Relaxed structures: Pm-3n Nb3Pt(110) on Pbcn Mo2C(010)

2 cells of Nb3Pt(110) on 3 of Mo2C(010), with [001] along [001]; the film is strained by +0.9% and −2.9% in the plane and +1.8% along its normal. The learned potential PET-MAD placed the film on the substrate, for up to three pairs of terminations. DFT then relaxed up to 6 Å on each side of the interface, with the rest of the substrate held and the rest of the film rigid, and the same atoms of each slab alone.

The interface (24 C, 48 Mo, 48 Nb and 16 Pt atoms), relaxed in r2SCAN+rVV10:
136
Lattice="0 5.2073 0 -14.1628 0 0 0 0 40.32" pbc="T T F"
C -11.803 1.304 7.299
C -7.083 1.304 7.299
C -2.362 1.304 7.299
Mo -10.823 3.021 7.521
Mo -6.102 3.021 7.521
Mo -1.382 3.021 7.521
Mo -12.772 4.79 7.522
Mo -8.051 4.79 7.522
Mo -3.33 4.79 7.522
C -14.161 3.905 8.829
C -9.44 3.905 8.829
C -4.719 3.905 8.829
Mo -10.652 0.409 8.893
Mo -5.931 0.409 8.893
Mo -1.21 0.409 8.893
Mo -12.954 2.192 8.894
Mo -8.233 2.192 8.894
Mo -3.513 2.192 8.894
Mo -10.64 3.012 10.347
Mo -5.919 3.012 10.347
Mo -1.198 3.012 10.347
Mo -12.967 4.797 10.35
Mo -8.246 4.797 10.35
Mo -3.526 4.797 10.35
C -9.443 1.301 10.375
C -4.722 1.301 10.375
C -0.001 1.301 10.375
Mo -10.597 0.409 11.893
Mo -5.876 0.409 11.893
Mo -1.155 0.409 11.893
Mo -13.008 2.193 11.894
Mo -8.287 2.193 11.894
Mo -3.566 2.193 11.894
C -11.802 3.904 11.886
C -7.081 3.904 11.886
C -2.36 3.904 11.886
C -7.084 1.292 13.348
C -11.816 1.313 13.378
C -2.329 1.29 13.38
Mo -10.593 3.014 13.36
Mo -5.885 3.008 13.356
Mo -1.176 3.043 13.411
Mo -13.015 4.808 13.373
Mo -8.286 4.788 13.359
Mo -3.545 4.777 13.395
Mo -3.59 2.154 14.83
Mo -10.62 0.4 14.876
Mo -5.952 0.375 14.892
Mo -12.959 2.228 14.94
Mo -8.214 2.199 14.89
C -14.148 3.949 14.942
C -9.404 3.904 14.915
C -4.777 3.877 14.907
Mo -1.192 0.454 14.976
C -9.386 1.296 16.292
Mo -10.652 3.001 16.328
C -4.845 1.216 16.381
Mo -5.936 2.993 16.446
Mo -3.591 4.719 16.409
Mo -12.912 4.847 16.415
C -14.112 1.37 16.453
Mo -1.16 3.126 16.494
Mo -8.161 4.731 16.468
Mo -3.324 2.027 17.504
Mo -10.421 0.255 17.756
Mo -8.277 2.205 17.821
Mo -1.158 0.421 17.901
C -11.772 3.862 17.941
Mo -5.956 0.428 18.058
Mo -13.108 2.323 18.057
C -2.623 3.987 18.113
C -6.961 3.796 18.247
Nb -4.763 3.305 19.228
Nb -10.497 2.81 19.332
Nb -12.318 0.159 19.434
Nb -3.501 0.474 19.522
Nb -1.282 3.237 19.551
Nb -8.511 4.792 19.597
Nb -7.082 2.001 20.12
Nb -0.637 0.658 20.464
Pt -6.07 4.633 21.202
Pt -13.208 3.755 21.293
Pt -9.72 1.484 21.415
Pt -2.719 1.976 21.499
Nb -10.476 4.206 22.015
Nb -3.346 4.473 21.989
Nb -12.382 1.415 22.065
Nb -5.33 1.908 22.099
Nb -7.892 3.057 22.942
Nb -7.865 0.429 23.027
Nb -0.827 2.989 23.099
Nb -0.806 0.382 23.187
Nb -12.312 4.28 23.917
Nb -5.237 4.354 23.907
Nb -10.595 1.693 24.001
Nb -3.536 1.734 24.037
Pt -13.219 1.715 24.88
Pt -6.137 1.715 24.88
Pt -9.68 4.316 24.887
Pt -2.598 4.316 24.887
Nb -8.793 1.714 25.814
Nb -1.712 1.714 25.814
Nb -14.1 4.319 25.815
Nb -7.019 4.319 25.815
Nb -11.45 0.418 26.743
Nb -4.368 0.418 26.743
Nb -11.454 3.022 26.743
Nb -4.373 3.022 26.743
Nb -14.098 1.714 27.67
Nb -7.017 1.714 27.67
Nb -8.796 4.321 27.67
Nb -1.714 4.321 27.67
Pt -9.685 1.715 28.572
Pt -2.603 1.715 28.572
Pt -13.211 4.318 28.577
Pt -6.13 4.318 28.577
Nb -12.286 1.713 29.535
Nb -5.205 1.713 29.535
Nb -10.606 4.317 29.536
Nb -3.525 4.317 29.536
Nb -7.912 0.414 30.387
Nb -0.83 0.414 30.387
Nb -7.911 3.019 30.387
Nb -0.829 3.019 30.387
Nb -10.545 1.712 31.41
Nb -3.463 1.712 31.41
Nb -12.355 4.316 31.403
Nb -5.274 4.316 31.403
Pt -13.255 1.712 32.185
Pt -6.174 1.712 32.185
Pt -9.641 4.317 32.184
Pt -2.56 4.317 32.184
Nb -8.737 1.718 33.044
Nb -1.655 1.718 33.044
Nb -14.151 4.317 33.047
Nb -7.07 4.317 33.047

The strained slab of Pm-3n Nb3Pt(110) alone (48 Nb and 16 Pt atoms), relaxed in r2SCAN+rVV10:
64
Lattice="0 5.2073 0 -14.1628 0 0 0 0 26.88" pbc="T T F"
Nb -11.457 0.414 6.722
Nb -4.375 0.414 6.72
Nb -11.456 3.018 6.717
Nb -4.375 3.019 6.722
Nb -14.097 1.708 7.409
Nb -7.017 1.715 7.41
Nb -8.816 4.322 7.407
Nb -1.732 4.318 7.409
Pt -9.601 1.719 8.208
Pt -2.518 1.715 8.208
Pt -13.311 4.314 8.209
Pt -6.231 4.32 8.209
Nb -12.365 1.712 9.242
Nb -5.283 1.715 9.242
Nb -10.545 4.32 9.243
Nb -3.464 4.319 9.242
Nb -7.919 0.413 10.16
Nb -0.835 0.411 10.16
Nb -7.914 3.017 10.16
Nb -0.835 3.015 10.16
Nb -10.553 1.714 11.045
Nb -3.471 1.713 11.045
Nb -12.358 4.318 11.043
Nb -5.277 4.319 11.043
Pt -13.226 1.713 11.998
Pt -6.144 1.713 11.998
Pt -9.687 4.315 12.005
Pt -2.606 4.315 12.005
Nb -8.8 1.712 12.931
Nb -1.719 1.712 12.931
Nb -14.107 4.317 12.933
Nb -7.026 4.317 12.933
Nb -11.457 0.417 13.861
Nb -4.376 0.417 13.861
Nb -11.462 3.02 13.86
Nb -4.38 3.02 13.86
Nb -14.106 1.712 14.788
Nb -7.024 1.712 14.788
Nb -8.803 4.319 14.788
Nb -1.722 4.319 14.788
Pt -9.692 1.714 15.689
Pt -2.611 1.714 15.689
Pt -13.219 4.316 15.695
Pt -6.137 4.316 15.695
Nb -12.294 1.712 16.653
Nb -5.212 1.712 16.653
Nb -10.613 4.315 16.654
Nb -3.532 4.315 16.654
Nb -7.919 0.413 17.505
Nb -0.838 0.413 17.505
Nb -7.918 3.018 17.505
Nb -0.837 3.018 17.505
Nb -10.552 1.711 18.527
Nb -3.471 1.711 18.527
Nb -12.363 4.315 18.521
Nb -5.281 4.315 18.521
Pt -13.263 1.711 19.302
Pt -6.181 1.711 19.302
Pt -9.648 4.315 19.302
Pt -2.567 4.315 19.302
Nb -8.744 1.716 20.162
Nb -1.663 1.716 20.162
Nb -14.158 4.316 20.165
Nb -7.077 4.316 20.165

The interface (24 C, 48 Mo, 48 Nb and 16 Pt atoms), relaxed in r2SCAN+rVV10:
136
Lattice="0 5.2073 0 -14.1628 0 0 0 0 40.32" pbc="T T F"
C -11.804 3.9 7.305
C -7.083 3.9 7.305
C -2.362 3.9 7.305
Mo -10.554 0.239 7.638
Mo -5.833 0.239 7.638
Mo -1.112 0.239 7.638
Mo -13.056 2.352 7.64
Mo -8.335 2.352 7.64
Mo -3.614 2.352 7.64
C -11.803 1.297 8.836
C -7.082 1.297 8.836
C -2.361 1.297 8.836
Mo -10.54 3.008 8.852
Mo -5.819 3.008 8.852
Mo -1.098 3.008 8.852
Mo -13.065 4.793 8.852
Mo -8.344 4.793 8.852
Mo -3.623 4.793 8.852
Mo -10.654 0.425 10.428
Mo -5.933 0.425 10.428
Mo -1.212 0.425 10.428
Mo -12.952 2.175 10.427
Mo -8.231 2.175 10.427
Mo -3.511 2.175 10.427
C -9.442 3.903 10.437
C -4.721 3.903 10.437
C 0 3.903 10.437
C -9.442 1.301 11.896
C -4.721 1.301 11.896
C 0 1.301 11.896
Mo -10.65 3.016 11.894
Mo -5.929 3.016 11.894
Mo -1.208 3.016 11.894
Mo -12.957 4.793 11.897
Mo -8.236 4.793 11.897
Mo -3.515 4.793 11.897
Mo -10.591 0.417 13.442
Mo -1.155 0.437 13.449
Mo -13.015 2.185 13.442
Mo -8.289 2.166 13.45
C -11.803 3.904 13.418
C -7.073 3.889 13.444
C -2.37 3.92 13.445
Mo -5.861 0.4 13.461
Mo -3.582 2.202 13.461
Mo -1.105 3.038 14.846
Mo -8.339 4.772 14.845
Mo -10.596 2.976 14.855
Mo -5.853 2.987 14.898
Mo -13.01 4.832 14.855
Mo -3.591 4.823 14.898
C -11.803 1.301 14.956
C -7.066 1.255 14.955
C -2.378 1.347 14.955
Mo -1.118 0.541 16.433
Mo -8.325 2.062 16.433
C -9.583 3.778 16.43
C -14.024 4.032 16.43
Mo -10.733 0.318 16.529
Mo -5.902 0.456 16.534
Mo -3.542 2.146 16.535
Mo -12.874 2.284 16.529
C -4.722 3.905 16.479
Mo -1.205 3.105 17.595
Mo -8.239 4.706 17.592
Mo -6.022 2.958 17.763
Mo -3.422 4.851 17.764
C -9.535 1.105 18.03
C -14.07 1.497 18.029
Mo -10.607 2.87 18.082
Mo -12.998 4.939 18.081
C -4.723 1.301 18.302
Nb -1.5 1.188 19.455
Nb -7.941 1.409 19.458
Nb -10.79 0.105 19.693
Nb -12.816 2.496 19.693
Nb -7.971 3.885 19.911
Nb -1.473 3.921 19.915
Nb -4.224 0.037 20.194
Nb -5.218 2.568 20.193
Pt -10.135 2.645 21.036
Pt -13.469 5.16 21.034
Pt -6.497 0.125 21.511
Pt -2.945 2.472 21.512
Nb -9.288 0.127 22.103
Nb -0.151 2.471 22.103
Nb -7.342 2.646 22.214
Nb -2.098 5.16 22.215
Nb -11.802 3.904 22.828
Nb -11.804 1.3 22.902
Nb -4.722 3.902 23.149
Nb -4.722 1.299 23.189
Nb -9.208 2.626 23.958
Nb -0.232 5.18 23.959
Nb -7.442 0.016 24.056
Nb -1.997 2.583 24.055
Pt -13.574 2.599 24.931
Pt -6.492 2.599 24.931
Pt -10.031 5.205 24.924
Pt -2.95 5.205 24.924
Nb -10.913 2.602 25.859
Nb -3.831 2.602 25.859
Nb -12.687 5.204 25.857
Nb -5.606 5.204 25.857
Nb -8.267 1.305 26.786
Nb -1.186 1.305 26.786
Nb -8.263 3.909 26.787
Nb -1.181 3.909 26.787
Nb -12.69 2.604 27.713
Nb -5.609 2.604 27.713
Nb -10.911 5.204 27.714
Nb -3.83 5.204 27.714
Pt -10.024 2.601 28.621
Pt -2.943 2.601 28.621
Pt -13.579 5.206 28.615
Pt -6.497 5.206 28.615
Nb -7.419 2.6 29.579
Nb -0.337 2.6 29.579
Nb -9.099 5.203 29.579
Nb -2.018 5.203 29.579
Nb -11.805 1.302 30.431
Nb -4.723 1.302 30.431
Nb -11.806 3.905 30.431
Nb -4.724 3.905 30.431
Nb -9.168 2.599 31.447
Nb -2.087 2.599 31.447
Nb -7.358 5.203 31.453
Nb -0.276 5.203 31.453
Pt -13.535 2.6 32.227
Pt -6.454 2.6 32.227
Pt -10.068 5.202 32.228
Pt -2.987 5.202 32.228
Nb -12.631 0.001 33.087
Nb -5.55 0.001 33.087
Nb -10.964 2.6 33.09
Nb -3.883 2.6 33.09

The interface (24 C, 48 Mo, 48 Nb and 16 Pt atoms), relaxed in r2SCAN+rVV10:
136
Lattice="0 5.2073 0 -14.1628 0 0 0 0 40.32" pbc="T T F"
C -11.803 1.304 7.368
C -7.083 1.304 7.368
C -2.362 1.304 7.368
Mo -10.823 3.021 7.59
Mo -6.102 3.021 7.59
Mo -1.382 3.021 7.59
Mo -12.772 4.79 7.591
Mo -8.051 4.79 7.591
Mo -3.33 4.79 7.591
C -14.161 3.905 8.898
C -9.44 3.905 8.898
C -4.719 3.905 8.898
Mo -10.652 0.409 8.962
Mo -5.931 0.409 8.962
Mo -1.21 0.409 8.962
Mo -12.954 2.192 8.963
Mo -8.233 2.192 8.963
Mo -3.513 2.192 8.963
C -9.443 1.301 10.444
C -4.722 1.301 10.444
C -0.001 1.301 10.444
Mo -10.64 3.012 10.416
Mo -5.919 3.012 10.416
Mo -1.198 3.012 10.416
Mo -12.967 4.797 10.419
Mo -8.246 4.797 10.419
Mo -3.526 4.797 10.419
Mo -10.597 0.409 11.962
Mo -5.876 0.409 11.962
Mo -1.155 0.409 11.962
Mo -13.008 2.193 11.963
Mo -8.287 2.193 11.963
Mo -3.566 2.193 11.963
C -11.802 3.904 11.955
C -7.081 3.904 11.955
C -2.36 3.904 11.955
C -11.807 1.315 13.427
C -7.074 1.292 13.44
C -2.364 1.287 13.447
Mo -10.595 3.036 13.434
Mo -1.165 3.004 13.449
Mo -13.007 4.801 13.436
Mo -8.283 4.796 13.441
Mo -5.894 3.013 13.451
Mo -3.549 4.769 13.467
Mo -5.961 0.385 15.017
Mo -1.177 0.402 14.971
Mo -10.637 0.452 14.959
Mo -12.94 2.176 15.006
Mo -8.231 2.222 14.964
Mo -3.546 2.153 14.959
C -14.143 3.889 14.959
C -9.415 3.94 14.969
C -4.748 3.884 14.97
C -9.463 1.349 16.444
Mo -1.191 2.931 16.398
Mo -10.656 3.108 16.414
Mo -12.92 4.798 16.438
C -4.831 1.205 16.51
C -14.064 1.315 16.543
Mo -5.873 3.024 16.516
Mo -3.544 4.726 16.459
Mo -8.263 4.824 16.515
Mo -1.146 0.225 17.841
Mo -3.502 2.023 17.821
Mo -8.123 2.23 17.808
Mo -10.806 0.66 17.889
C -2.293 3.712 17.962
Mo -12.958 2.313 18.143
C -7.035 3.972 18.102
C -11.889 4.054 18.079
Mo -5.927 0.41 18.247
Nb -10.169 3.509 19.204
Nb -1.521 2.165 19.486
Nb -3.373 4.679 19.45
Nb -8.884 0.921 19.737
Pt -7.565 3.906 20.195
Pt -4.22 1.897 20.422
Pt -11.435 1.588 20.534
Pt -0.645 4.597 20.491
Nb -12.151 4.282 21.034
Nb -6.786 1.549 21.222
Nb -13.943 1.868 21.326
Nb -5.089 4.356 21.284
Nb -9.486 0.261 22.237
Nb -2.448 0.539 22.175
Nb -9.52 2.875 22.212
Nb -2.393 3.14 22.215
Nb -6.869 4.241 23.041
Nb -13.86 4.356 23.105
Nb -12.171 1.698 23.155
Nb -5.089 1.748 23.16
Pt -7.713 1.665 24.032
Pt -11.275 4.289 24.009
Pt -0.651 1.725 24.064
Pt -4.196 4.349 24.051
Nb -10.378 1.709 24.96
Nb -3.297 1.709 24.96
Nb -8.604 4.314 24.961
Nb -1.522 4.314 24.961
Nb -13.035 0.413 25.889
Nb -5.954 0.413 25.889
Nb -13.039 3.017 25.889
Nb -5.958 3.017 25.889
Nb -8.602 1.709 26.816
Nb -1.521 1.709 26.816
Nb -10.381 4.316 26.816
Nb -3.3 4.316 26.816
Pt -11.263 1.71 27.739
Pt -4.182 1.71 27.739
Pt -7.724 4.312 27.746
Pt -0.643 4.312 27.746
Nb -13.924 1.708 28.69
Nb -6.842 1.708 28.69
Nb -12.142 4.313 28.688
Nb -5.061 4.313 28.688
Nb -9.495 0.411 29.574
Nb -2.414 0.411 29.574
Nb -9.498 3.015 29.572
Nb -2.416 3.015 29.572
Nb -12.107 1.708 30.513
Nb -5.026 1.708 30.513
Nb -13.957 4.309 30.511
Nb -6.876 4.309 30.511
Pt -7.804 1.708 31.467
Pt -0.722 1.708 31.467
Pt -11.183 4.315 31.474
Pt -4.102 4.315 31.474
Nb -10.353 1.72 32.335
Nb -3.272 1.72 32.335
Nb -8.631 4.314 32.329
Nb -1.55 4.314 32.329
Nb -13.033 0.421 33.029
Nb -5.952 0.421 33.029
Nb -13.041 3.02 33.03
Nb -5.959 3.02 33.03

The strained slab of Pm-3n Nb3Pt(110) alone (48 Nb and 16 Pt atoms), relaxed in r2SCAN+rVV10:
64
Lattice="0 5.2073 0 -14.1628 0 0 0 0 26.88" pbc="T T F"
Nb -8.608 1.659 6.7
Nb -1.527 1.671 6.701
Nb -10.374 4.272 6.701
Nb -3.293 4.255 6.699
Pt -11.161 1.665 7.567
Pt -4.079 1.652 7.566
Pt -7.822 4.258 7.568
Pt -0.742 4.272 7.567
Nb -13.877 1.672 8.357
Nb -6.795 1.66 8.356
Nb -12.188 4.275 8.356
Nb -5.105 4.263 8.357
Nb -9.488 0.37 9.362
Nb -2.408 0.368 9.365
Nb -9.497 2.974 9.364
Nb -2.414 2.972 9.361
Nb -13.893 4.27 10.249
Nb -6.811 4.267 10.25
Nb -12.17 1.667 10.251
Nb -5.089 1.663 10.251
Pt -7.719 1.667 11.158
Pt -0.637 1.667 11.158
Pt -11.264 4.271 11.162
Pt -4.183 4.269 11.162
Nb -10.377 1.662 12.092
Nb -3.295 1.662 12.092
Nb -8.602 4.267 12.094
Nb -1.521 4.267 12.094
Nb -13.034 0.367 13.021
Nb -5.952 0.367 13.021
Nb -13.038 2.97 13.021
Nb -5.957 2.97 13.021
Nb -8.601 1.662 13.948
Nb -1.519 1.662 13.948
Nb -10.38 4.269 13.948
Nb -3.298 4.269 13.948
Pt -11.262 1.663 14.871
Pt -4.18 1.663 14.871
Pt -7.723 4.265 14.879
Pt -0.641 4.265 14.879
Nb -13.922 1.661 15.822
Nb -6.841 1.661 15.822
Nb -12.141 4.266 15.82
Nb -5.059 4.266 15.82
Nb -9.494 0.364 16.706
Nb -2.413 0.364 16.706
Nb -9.496 2.968 16.704
Nb -2.415 2.968 16.704
Nb -12.106 1.661 17.645
Nb -5.024 1.661 17.645
Nb -13.956 4.262 17.643
Nb -6.874 4.262 17.643
Pt -7.803 1.661 18.599
Pt -0.721 1.661 18.599
Pt -11.182 4.268 18.606
Pt -4.101 4.268 18.606
Nb -10.351 1.673 19.467
Nb -3.27 1.673 19.467
Nb -8.63 4.267 19.461
Nb -1.548 4.267 19.461
Nb -13.032 0.374 20.161
Nb -5.95 0.374 20.161
Nb -13.04 2.974 20.162
Nb -5.958 2.974 20.162
